Relaxed structures: amorphous Zn0.6B0.4O1.2 on 4H-SiC

The learned potential PET-MAD made the insulator by melting and quenching. DFT then relaxed each cell, the stacks only partly.

A periodic stack with two interfaces, and hydrogen caps where the channel is cut (B24C120H24O84Si120Zn36), relaxed in r2SCAN:
408
Lattice="9.2284 5.328 0 -9.2284 5.328 0 0 0 48.8286" pbc="T T T"
Si -6.189 5.284 0.034
Si 6.219 5.309 0.044
Si -1.5 2.657 0.073
Si -1.555 8.038 0.107
Si 1.553 8.034 0.055
Si -0.048 10.61 0.068
C 3.064 1.781 0.514
C 1.522 4.449 0.536
C -3.049 1.767 0.625
C -4.628 4.436 0.629
C -1.562 4.456 0.583
C 4.636 4.463 0.645
C -3.108 7.125 0.575
C 0.007 7.114 0.601
C 3.087 7.102 0.568
C -0.001 1.744 0.683
C 1.513 9.774 0.689
C 7.683 4.435 0.77
Si 0.001 1.766 2.539
Si 3.076 1.778 2.476
Si -4.613 4.438 2.508
Si -1.543 4.445 2.493
Si 1.533 4.442 2.475
Si 4.623 4.442 2.516
Si -3.089 7.109 2.493
Si 0.005 7.103 2.511
Si 3.08 7.101 2.495
Si 6.157 7.1 2.517
Si 1.531 9.769 2.547
Si 7.687 4.442 2.582
C -1.538 0.888 3.142
C 1.538 0.888 3.142
C -6.152 3.552 3.142
C -3.076 3.552 3.142
C 0 3.552 3.142
C 3.076 3.552 3.142
C 6.152 3.552 3.142
C -4.614 6.216 3.142
C -1.538 6.216 3.142
C 1.538 6.216 3.142
C 4.614 6.216 3.142
C 0 8.88 3.142
Si -1.538 0.888 5.036
Si 1.538 0.888 5.036
Si -6.152 3.552 5.036
Si -3.076 3.552 5.036
Si 0 3.552 5.036
Si 3.076 3.552 5.036
Si 6.152 3.552 5.036
Si -4.614 6.216 5.036
Si -1.538 6.216 5.036
Si 1.538 6.216 5.036
Si 4.614 6.216 5.036
Si 0 8.88 5.036
C -3.076 1.776 5.666
C 0 1.776 5.666
C 3.076 1.776 5.666
C -7.69 4.44 5.666
C -4.614 4.44 5.666
C -1.538 4.44 5.666
C 1.538 4.44 5.666
C 4.614 4.44 5.666
C 7.69 4.44 5.666
C -3.076 7.104 5.666
C 0 7.104 5.666
C 3.076 7.104 5.666
Si -3.076 1.776 7.554
Si 0 1.776 7.554
Si 3.076 1.776 7.554
Si -7.69 4.44 7.554
Si -4.614 4.44 7.554
Si -1.538 4.44 7.554
Si 1.538 4.44 7.554
Si 4.614 4.44 7.554
Si 7.69 4.44 7.554
Si -3.076 7.104 7.554
Si 0 7.104 7.554
Si 3.076 7.104 7.554
C 0 0 8.178
C -4.614 2.664 8.178
C -1.538 2.664 8.178
C 1.538 2.664 8.178
C 4.614 2.664 8.178
C -6.152 5.328 8.178
C -3.076 5.328 8.178
C 0 5.328 8.178
C 3.076 5.328 8.178
C 6.152 5.328 8.178
C -1.538 7.992 8.178
C 1.538 7.992 8.178
Si 0 0 10.071
Si -4.614 2.664 10.071
Si -1.538 2.664 10.071
Si 1.538 2.664 10.071
Si 4.614 2.664 10.071
Si -6.152 5.328 10.071
Si -3.076 5.328 10.071
Si 0 5.328 10.071
Si 3.076 5.328 10.071
Si 6.152 5.328 10.071
Si -1.538 7.992 10.071
Si 1.538 7.992 10.071
C -3.076 1.776 10.702
C 0 1.776 10.702
C 3.076 1.776 10.702
C -7.69 4.44 10.702
C -4.614 4.44 10.702
C -1.538 4.44 10.702
C 1.538 4.44 10.702
C 4.614 4.44 10.702
C 7.69 4.44 10.702
C -3.076 7.104 10.702
C 0 7.104 10.702
C 3.076 7.104 10.702
H -3.076 1.776 11.772
H 0 1.776 11.772
H 3.076 1.776 11.772
H -7.69 4.44 11.772
H -4.614 4.44 11.772
H -1.538 4.44 11.772
H 1.538 4.44 11.772
H 4.614 4.44 11.772
H 7.69 4.44 11.772
H -3.076 7.104 11.772
H 0 7.104 11.772
H 3.076 7.104 11.772
H -3.076 1.776 15.632
H 0 1.776 15.632
H 3.076 1.776 15.632
H -7.69 4.44 15.632
H -4.614 4.44 15.632
H -1.538 4.44 15.632
H 1.538 4.44 15.632
H 4.614 4.44 15.632
H 7.69 4.44 15.632
H -3.076 7.104 15.632
H 0 7.104 15.632
H 3.076 7.104 15.632
C -3.076 1.776 16.702
C 0 1.776 16.702
C 3.076 1.776 16.702
C -7.69 4.44 16.702
C -4.614 4.44 16.702
C -1.538 4.44 16.702
C 1.538 4.44 16.702
C 4.614 4.44 16.702
C 7.69 4.44 16.702
C -3.076 7.104 16.702
C 0 7.104 16.702
C 3.076 7.104 16.702
Si 0 0 17.333
Si -4.614 2.664 17.333
Si -1.538 2.664 17.333
Si 1.538 2.664 17.333
Si 4.614 2.664 17.333
Si -6.152 5.328 17.333
Si -3.076 5.328 17.333
Si 0 5.328 17.333
Si 3.076 5.328 17.333
Si 6.152 5.328 17.333
Si -1.538 7.992 17.333
Si 1.538 7.992 17.333
C 0 0 19.227
C -4.614 2.664 19.227
C -1.538 2.664 19.227
C 1.538 2.664 19.227
C 4.614 2.664 19.227
C -6.152 5.328 19.227
C -3.076 5.328 19.227
C 0 5.328 19.227
C 3.076 5.328 19.227
C 6.152 5.328 19.227
C -1.538 7.992 19.227
C 1.538 7.992 19.227
Si -3.076 1.776 19.85
Si 0 1.776 19.85
Si 3.076 1.776 19.85
Si -7.69 4.44 19.85
Si -4.614 4.44 19.85
Si -1.538 4.44 19.85
Si 1.538 4.44 19.85
Si 4.614 4.44 19.85
Si 7.69 4.44 19.85
Si -3.076 7.104 19.85
Si 0 7.104 19.85
Si 3.076 7.104 19.85
C -3.076 1.776 21.738
C 0 1.776 21.738
C 3.076 1.776 21.738
C -7.69 4.44 21.738
C -4.614 4.44 21.738
C -1.538 4.44 21.738
C 1.538 4.44 21.738
C 4.614 4.44 21.738
C 7.69 4.44 21.738
C -3.076 7.104 21.738
C 0 7.104 21.738
C 3.076 7.104 21.738
Si -1.538 0.888 22.369
Si 1.538 0.888 22.369
Si -6.152 3.552 22.369
Si -3.076 3.552 22.369
Si 0 3.552 22.369
Si 3.076 3.552 22.369
Si 6.152 3.552 22.369
Si -4.614 6.216 22.369
Si -1.538 6.216 22.369
Si 1.538 6.216 22.369
Si 4.614 6.216 22.369
Si 0 8.88 22.369
C -1.538 0.888 24.262
C 1.538 0.888 24.262
C -6.152 3.552 24.262
C -3.076 3.552 24.262
C 0 3.552 24.262
C 3.076 3.552 24.262
C 6.152 3.552 24.262
C -4.614 6.216 24.262
C -1.538 6.216 24.262
C 1.538 6.216 24.262
C 4.614 6.216 24.262
C 0 8.88 24.262
Si -3.068 1.777 24.91
Si 0.003 1.781 24.883
Si -4.62 4.434 24.896
Si -1.543 4.44 24.861
Si 1.537 4.441 24.867
Si 4.621 4.444 24.889
Si -6.147 7.096 24.872
Si -3.083 7.107 24.898
Si -0.004 7.1 24.901
Si 3.077 7.1 24.931
Si -1.538 9.763 24.905
Si 1.542 9.762 24.897
C 1.532 4.439 26.732
C -1.556 4.45 26.715
C -6.14 7.085 26.737
C -3.038 1.78 26.828
C 0.016 1.8 26.786
C -4.626 4.418 26.775
C 4.632 4.455 26.767
C -3.102 7.11 26.801
C -0.016 7.08 26.8
C -1.529 9.76 26.805
C 1.543 9.755 26.777
C 3.078 7.086 26.885
Si 1.58 2.67 27.317
Si 0.019 0.015 27.379
Si -1.5 2.722 27.377
Si 4.584 2.684 27.379
Si -6.144 5.312 27.42
Si -3.1 5.315 27.375
Si -0.022 5.288 27.35
Si 3.069 5.273 27.412
Si 6.171 5.325 27.446
Si -1.56 7.971 27.431
Si 1.508 7.984 27.446
Si -4.582 2.664 27.471
O 0.085 0.107 28.997
O 1.828 2.719 28.973
O 4.342 2.865 29.034
O 2.984 4.901 29.024
O -0.134 5.054 28.989
O -3.11 5.24 28.984
O -4.42 2.687 29.095
O -1.388 2.956 29.083
O -6.14 5.349 29.063
O 6.179 5.382 29.101
O -1.639 7.961 29.075
O 1.323 8.013 29.074
B 3 3.489 29.495
B -0.857 4.137 29.726
Zn -0.216 9.045 29.898
Zn 1.607 0.956 29.952
Zn -2.881 1.797 29.996
Zn -4.943 4.274 30.236
Zn -2.759 6.585 30.186
Zn 5.534 4.07 30.401
Zn 1.901 7.033 30.591
O 2.977 3.397 30.92
O -0.998 4.336 31.05
O 3.172 8.348 31.33
B 3.088 4.663 31.479
O -2.997 7.949 31.525
O -0.883 10.042 31.454
O -3.841 5.207 31.59
O 4.364 5.152 31.62
O 1.043 0.877 31.747
O 1.995 5.433 31.755
O -2.964 2.066 31.896
O 0.401 7.546 32.017
B -0.168 0.354 32.116
Zn 4.359 7.039 32.159
Zn 0.092 5.558 32.292
Zn -2.529 3.997 32.398
Zn -1.299 8.404 32.459
Zn -4.035 6.784 32.661
Zn 2.015 8.595 32.87
O -0.618 0.786 33.35
Zn 6.737 6.412 33.587
O -1.213 5.071 33.704
O 3.39 7.287 33.813
Zn 1.221 1.303 33.908
O -7.218 4.806 34.045
O -1.586 8.284 34.344
O -2.788 2.914 34.404
O -4.134 6.548 34.485
Zn -2.188 6.419 34.842
B 2.896 6.583 34.842
O 1.046 2.902 34.908
Zn -0.77 3.552 34.876
O 6.459 4.968 34.925
Zn -5.522 5.353 34.899
B -1.665 9.445 35.091
O 3.387 5.405 35.345
O 1.785 7.212 35.45
B -3.601 2.935 35.5
Zn 1.231 9.312 35.717
O -4.604 3.788 35.76
O -0.673 9.756 35.987
Zn 2.104 4.044 36.084
Zn 5.104 5.146 36.296
O -3.339 1.963 36.507
O -6.747 5.268 36.6
O -1.575 6.334 36.692
B 1.236 6.847 36.721
O -1.302 3.212 36.828
O 1.101 5.518 36.979
B -2.119 2.167 37.166
Zn -5.371 4.234 37.454
O 0.984 7.941 37.474
O 2.61 2.892 37.69
Zn -0.578 4.883 37.718
B -2.356 6.878 37.674
Zn 1.736 1.19 37.806
O 4.657 4.177 37.861
Zn -0.498 9.144 37.897
O -3.508 6.158 37.993
O -1.883 1.248 38.127
O -2.049 8.04 38.318
B 3.769 3.279 38.365
O 0.215 0.286 38.65
B -0.803 1.175 38.993
O -4.947 4.68 39.164
B -3.917 5.547 39.163
O 4.107 2.725 39.611
O -0.442 4.822 39.557
Zn -3.26 8.604 39.757
O -0.793 1.929 40.104
O -3.244 5.798 40.335
Zn -1.601 3.768 40.646
Zn 0.82 5.181 40.864
O -2.146 9.402 40.98
Zn -5.57 7.068 41.238
B -3.817 5.083 41.456
Zn -0.002 1.094 41.64
O -3.282 3.822 41.633
O 2.477 5.459 41.566
O 1.773 1.849 41.843
O -0.547 4.579 42.214
O -4.752 5.682 42.176
B -1.675 9.395 42.227
B 3.304 4.863 42.416
O 3.276 3.453 42.637
O 8.537 4.968 42.624
B 2.003 2.887 42.702
O -1.059 2.394 42.939
B -0.22 3.496 42.94
O 4.291 5.573 43.074
O -2.099 8.517 43.236
Zn -2.955 2.972 43.31
O 1.058 3.44 43.495
Zn 8.11 5.944 44.249
B 4.927 5.507 44.276
O 5.97 6.431 44.441
B -1.614 8.361 44.504
O -1.208 7.124 44.948
O -2.836 3.86 45.005
O 4.583 4.585 45.235
O -6.299 3.694 45.312
O -1.46 9.527 45.312
O -0.143 1.732 45.359
Zn -1.86 5.365 45.782
Zn -4.529 4.288 45.872
Zn -2.888 2.011 46.14
Zn 0.078 7.304 46.352
B -0.039 2.234 46.548
B 4.171 4.287 46.498
B 2.437 9.203 46.506
B -1.474 9.707 46.784
O 4.517 3.081 47.112
O -3.293 5.408 47.142
O -0.219 5.52 47.102
O -4.395 2.65 47.193
O -1.29 2.554 47.242
O 1.148 2.558 47.188
O 3.34 5.183 47.161
O 6.548 5.191 47.234
O 1.583 8.228 47.176
O -6.346 4.982 47.252
O -1.49 8.321 47.316
O -0.273 10.399 47.282
Si 4.594 2.736 48.742
Si -0.046 5.349 48.735
Si 1.471 2.645 48.795
Si -4.565 2.661 48.802
Si -3.134 5.347 48.76
Si 3.111 5.309 48.795

A periodic stack with two interfaces, and hydrogen caps where the channel is cut (B24C120H24O84Si120Zn36), relaxed in r2SCAN:
408
Lattice="9.2284 5.328 0 -9.2284 5.328 0 0 0 47.1213" pbc="T T T"
Si 3.048 5.32 0.009
Si 6.135 5.322 0.024
Si -4.602 7.95 0.013
Si 1.47 8.009 0.032
Si -1.524 2.732 0.063
Si -0.03 5.299 0.076
Si -1.51 8.011 0.072
C -3.099 1.801 0.562
C 0.007 1.801 0.595
C 3.075 1.779 0.626
C 1.529 4.442 0.631
C 4.598 4.433 0.615
C -4.608 4.461 0.58
C 7.68 4.455 0.648
C -3.045 7.097 0.606
C 3.048 7.128 0.562
C 1.508 9.782 0.592
C -1.539 4.447 0.743
C -0.012 7.089 0.669
Si -3.082 1.783 2.492
Si 0.008 1.78 2.493
Si 3.073 1.777 2.498
Si -7.697 4.445 2.493
Si -4.611 4.443 2.485
Si 1.537 4.434 2.51
Si 4.609 4.435 2.508
Si 7.689 4.443 2.521
Si -3.07 7.1 2.51
Si -0.002 7.099 2.54
Si 3.07 7.111 2.494
Si -1.538 4.439 2.565
C -1.538 0.888 3.142
C 1.538 0.888 3.142
C -6.152 3.552 3.142
C -3.076 3.552 3.142
C 0 3.552 3.142
C 3.076 3.552 3.142
C 6.152 3.552 3.142
C -4.614 6.216 3.142
C -1.538 6.216 3.142
C 1.538 6.216 3.142
C 4.614 6.216 3.142
C 0 8.88 3.142
Si -1.538 0.888 5.036
Si 1.538 0.888 5.036
Si -6.152 3.552 5.036
Si -3.076 3.552 5.036
Si 0 3.552 5.036
Si 3.076 3.552 5.036
Si 6.152 3.552 5.036
Si -4.614 6.216 5.036
Si -1.538 6.216 5.036
Si 1.538 6.216 5.036
Si 4.614 6.216 5.036
Si 0 8.88 5.036
C -3.076 1.776 5.666
C 0 1.776 5.666
C 3.076 1.776 5.666
C -7.69 4.44 5.666
C -4.614 4.44 5.666
C -1.538 4.44 5.666
C 1.538 4.44 5.666
C 4.614 4.44 5.666
C 7.69 4.44 5.666
C -3.076 7.104 5.666
C 0 7.104 5.666
C 3.076 7.104 5.666
Si -3.076 1.776 7.554
Si 0 1.776 7.554
Si 3.076 1.776 7.554
Si -7.69 4.44 7.554
Si -4.614 4.44 7.554
Si -1.538 4.44 7.554
Si 1.538 4.44 7.554
Si 4.614 4.44 7.554
Si 7.69 4.44 7.554
Si -3.076 7.104 7.554
Si 0 7.104 7.554
Si 3.076 7.104 7.554
C 0 0 8.178
C -4.614 2.664 8.178
C -1.538 2.664 8.178
C 1.538 2.664 8.178
C 4.614 2.664 8.178
C -6.152 5.328 8.178
C -3.076 5.328 8.178
C 0 5.328 8.178
C 3.076 5.328 8.178
C 6.152 5.328 8.178
C -1.538 7.992 8.178
C 1.538 7.992 8.178
Si 0 0 10.071
Si -4.614 2.664 10.071
Si -1.538 2.664 10.071
Si 1.538 2.664 10.071
Si 4.614 2.664 10.071
Si -6.152 5.328 10.071
Si -3.076 5.328 10.071
Si 0 5.328 10.071
Si 3.076 5.328 10.071
Si 6.152 5.328 10.071
Si -1.538 7.992 10.071
Si 1.538 7.992 10.071
C -3.076 1.776 10.702
C 0 1.776 10.702
C 3.076 1.776 10.702
C -7.69 4.44 10.702
C -4.614 4.44 10.702
C -1.538 4.44 10.702
C 1.538 4.44 10.702
C 4.614 4.44 10.702
C 7.69 4.44 10.702
C -3.076 7.104 10.702
C 0 7.104 10.702
C 3.076 7.104 10.702
H -3.076 1.776 11.772
H 0 1.776 11.772
H 3.076 1.776 11.772
H -7.69 4.44 11.772
H -4.614 4.44 11.772
H -1.538 4.44 11.772
H 1.538 4.44 11.772
H 4.614 4.44 11.772
H 7.69 4.44 11.772
H -3.076 7.104 11.772
H 0 7.104 11.772
H 3.076 7.104 11.772
H -3.076 1.776 15.632
H 0 1.776 15.632
H 3.076 1.776 15.632
H -7.69 4.44 15.632
H -4.614 4.44 15.632
H -1.538 4.44 15.632
H 1.538 4.44 15.632
H 4.614 4.44 15.632
H 7.69 4.44 15.632
H -3.076 7.104 15.632
H 0 7.104 15.632
H 3.076 7.104 15.632
C -3.076 1.776 16.702
C 0 1.776 16.702
C 3.076 1.776 16.702
C -7.69 4.44 16.702
C -4.614 4.44 16.702
C -1.538 4.44 16.702
C 1.538 4.44 16.702
C 4.614 4.44 16.702
C 7.69 4.44 16.702
C -3.076 7.104 16.702
C 0 7.104 16.702
C 3.076 7.104 16.702
Si 0 0 17.333
Si -4.614 2.664 17.333
Si -1.538 2.664 17.333
Si 1.538 2.664 17.333
Si 4.614 2.664 17.333
Si -6.152 5.328 17.333
Si -3.076 5.328 17.333
Si 0 5.328 17.333
Si 3.076 5.328 17.333
Si 6.152 5.328 17.333
Si -1.538 7.992 17.333
Si 1.538 7.992 17.333
C 0 0 19.227
C -4.614 2.664 19.227
C -1.538 2.664 19.227
C 1.538 2.664 19.227
C 4.614 2.664 19.227
C -6.152 5.328 19.227
C -3.076 5.328 19.227
C 0 5.328 19.227
C 3.076 5.328 19.227
C 6.152 5.328 19.227
C -1.538 7.992 19.227
C 1.538 7.992 19.227
Si -3.076 1.776 19.85
Si 0 1.776 19.85
Si 3.076 1.776 19.85
Si -7.69 4.44 19.85
Si -4.614 4.44 19.85
Si -1.538 4.44 19.85
Si 1.538 4.44 19.85
Si 4.614 4.44 19.85
Si 7.69 4.44 19.85
Si -3.076 7.104 19.85
Si 0 7.104 19.85
Si 3.076 7.104 19.85
C -3.076 1.776 21.738
C 0 1.776 21.738
C 3.076 1.776 21.738
C -7.69 4.44 21.738
C -4.614 4.44 21.738
C -1.538 4.44 21.738
C 1.538 4.44 21.738
C 4.614 4.44 21.738
C 7.69 4.44 21.738
C -3.076 7.104 21.738
C 0 7.104 21.738
C 3.076 7.104 21.738
Si -1.538 0.888 22.369
Si 1.538 0.888 22.369
Si -6.152 3.552 22.369
Si -3.076 3.552 22.369
Si 0 3.552 22.369
Si 3.076 3.552 22.369
Si 6.152 3.552 22.369
Si -4.614 6.216 22.369
Si -1.538 6.216 22.369
Si 1.538 6.216 22.369
Si 4.614 6.216 22.369
Si 0 8.88 22.369
C -1.538 0.888 24.262
C 1.538 0.888 24.262
C -6.152 3.552 24.262
C -3.076 3.552 24.262
C 0 3.552 24.262
C 3.076 3.552 24.262
C 6.152 3.552 24.262
C -4.614 6.216 24.262
C -1.538 6.216 24.262
C 1.538 6.216 24.262
C 4.614 6.216 24.262
C 0 8.88 24.262
Si -0.008 1.771 24.932
Si 3.07 1.777 24.873
Si -7.686 4.442 24.909
Si -4.616 4.434 24.865
Si -1.545 4.436 24.889
Si 1.541 4.442 24.877
Si 4.617 4.431 24.899
Si -3.068 7.105 24.869
Si 0.005 7.109 24.867
Si 3.075 7.102 24.885
Si 6.154 7.093 24.87
Si -1.523 9.76 24.939
C 3.057 1.778 26.738
C -4.613 4.412 26.736
C -3.051 7.094 26.736
C 0.027 7.107 26.732
C 6.15 7.062 26.725
C -7.659 4.443 26.82
C -1.554 4.435 26.805
C 4.627 4.402 26.805
C 1.538 4.456 26.763
C 3.081 7.092 26.785
C -0.025 1.78 26.884
C -1.482 9.735 26.904
Si 0 5.343 27.305
Si -4.607 7.923 27.348
Si 4.632 7.96 27.319
Si -1.621 2.654 27.428
Si 1.538 2.703 27.415
Si -6.109 5.343 27.373
Si -3.114 5.33 27.36
Si 3.089 5.314 27.394
Si -1.501 7.915 27.419
Si 1.553 7.989 27.419
Si 6.18 5.304 27.454
Si -9.155 5.33 27.555
O -2.046 2.712 29.043
O 1.593 2.845 29.033
O 3.113 5.306 29.049
O -3.371 5.457 28.974
O -0.067 5.477 28.971
O -5.858 5.561 29.012
O -4.557 7.666 28.998
O 4.728 7.886 29
O 6.141 5.324 29.06
O -1.369 7.54 29.082
O 1.552 7.957 29.058
O -8.861 5.364 29.193
B -4.513 6.18 29.536
B -3.259 2.58 29.68
Zn 4.705 4.288 29.743
B -0.855 6.39 29.652
Zn 1.88 1.184 30.037
Zn 1.516 4.422 30.248
Zn 2.973 7.158 30.185
Zn 0.692 9.168 30.396
O -4.498 6.122 30.927
O -3.401 2.614 31.033
O -1.043 6.105 30.988
O -0.089 3.889 31.285
O 2.631 8.818 31.424
O 4.97 3.938 31.542
O 2.204 5.841 31.503
B -1.052 4.768 31.557
O 2.169 2.007 31.721
Zn -3.911 4.513 31.772
Zn -2.4 8.605 31.855
O -0.437 8.708 31.9
Zn -5.192 7.532 32.147
Zn -2.439 1.57 32.285
Zn 0.783 6.985 32.442
Zn 0.478 2.359 32.506
O -2.049 4.56 32.466
Zn 3.725 5.071 32.709
B 3.066 8.674 32.712
O -0.786 0.954 32.851
O -3.263 7.32 33.138
O -5.073 3.955 33.268
O 5.392 6.202 33.461
O 2.348 7.754 33.492
Zn -0.529 9.87 33.613
Zn -1.953 5.953 33.833
O 4.21 3.391 34.036
O 6.55 4.148 33.989
O 0.368 3.602 34.053
O -0.279 6.839 34.105
B -3.637 8.274 34.159
B 5.836 5.306 34.385
O 2.652 5.597 34.396
B 2.804 6.93 34.562
O -3.09 5.27 35.237
O 0.181 8.962 35.176
Zn -4.675 3.846 35.267
B 0.088 3.752 35.252
B 0.002 7.581 35.259
Zn 3.013 4.001 35.526
B -3.86 6.339 35.519
O -3.41 7.659 35.509
O 3.335 7.562 35.623
O 5.575 5.409 35.719
O -5.195 6.017 35.661
O 2.268 2.285 36.152
B -6.323 6.449 36.36
O -0.108 3.893 36.501
O 0.119 6.983 36.468
O -0.448 0.684 36.723
Zn 5.75 3.892 36.944
Zn 4.113 6.432 36.995
Zn 0.738 9.821 36.955
O -4.257 3.342 37.156
O -6.778 5.521 37.256
Zn 7.086 6.326 37.331
Zn 0.59 2.121 37.353
O 2.738 4.901 37.371
Zn 0.865 5.435 37.509
B -3.206 3.682 38
O 5.464 5.754 38.212
O -2.201 8.478 38.249
O 4.749 2.771 38.254
Zn -0.511 7.652 38.293
O -2.258 2.769 38.362
Zn -5.35 4.784 38.363
O -3.366 4.905 38.622
O 1.059 8.759 38.608
Zn 3.083 3.575 38.887
O 1.36 2.531 39.028
O -0.203 5.914 39.047
B -3.293 7.959 38.971
Zn 5.851 6.961 39.598
B 1.927 8.562 39.661
O -6.127 3.928 39.842
O -0.078 0.89 39.941
Zn -2.131 5.637 39.903
B 1.012 1.727 40.076
O -3.13 7.388 40.187
O 1.766 7.605 40.651
O 3.457 3.261 40.771
B 8.394 5.616 40.923
Zn 0.558 6.162 40.89
O 7.143 6.189 41.069
O 1.691 1.678 41.257
O 5.157 7.294 41.31
O -1.131 5.167 41.404
B 2.947 2.215 41.492
O -0.419 9.856 41.596
Zn 3.402 8.183 41.718
Zn 5.233 3.086 41.803
B 6.218 6.749 41.999
O -5.485 7.002 42.467
B -0.936 9.059 42.625
B -0.682 5.042 42.695
O -2.223 8.702 42.725
O 0.605 5.575 42.832
O -5.239 3.952 43.284
O 4.499 4.126 43.348
O 6.383 6.696 43.307
O 0.016 8.655 43.536
O -1.438 4.434 43.618
O 3.234 7.129 43.566
Zn -5.597 5.757 43.865
B 3.864 8.235 44.149
Zn 4.649 5.85 44.191
Zn 1.559 6.078 44.398
Zn 3.165 3.345 44.509
Zn -3.108 8.802 44.509
Zn -1.509 1.188 44.688
B -0.078 8.364 44.864
B -1.466 4.491 45.023
O 1.656 2.723 45.417
O 9.039 5.37 45.447
O 4.476 8.055 45.386
O -1.478 3.003 45.541
O -2.674 5.158 45.52
O -6.244 5.29 45.489
O 3.008 5.295 45.482
O 6.149 5.293 45.494
O -4.494 7.85 45.505
O 1.123 7.946 45.471
O -1.308 8.133 45.495
O -0.221 5.194 45.557
Si -4.651 2.711 47.046
Si 1.563 2.674 47.026
Si -0.029 0.041 47.065
Si -6.168 5.349 47.07
Si -3.019 5.306 47.113
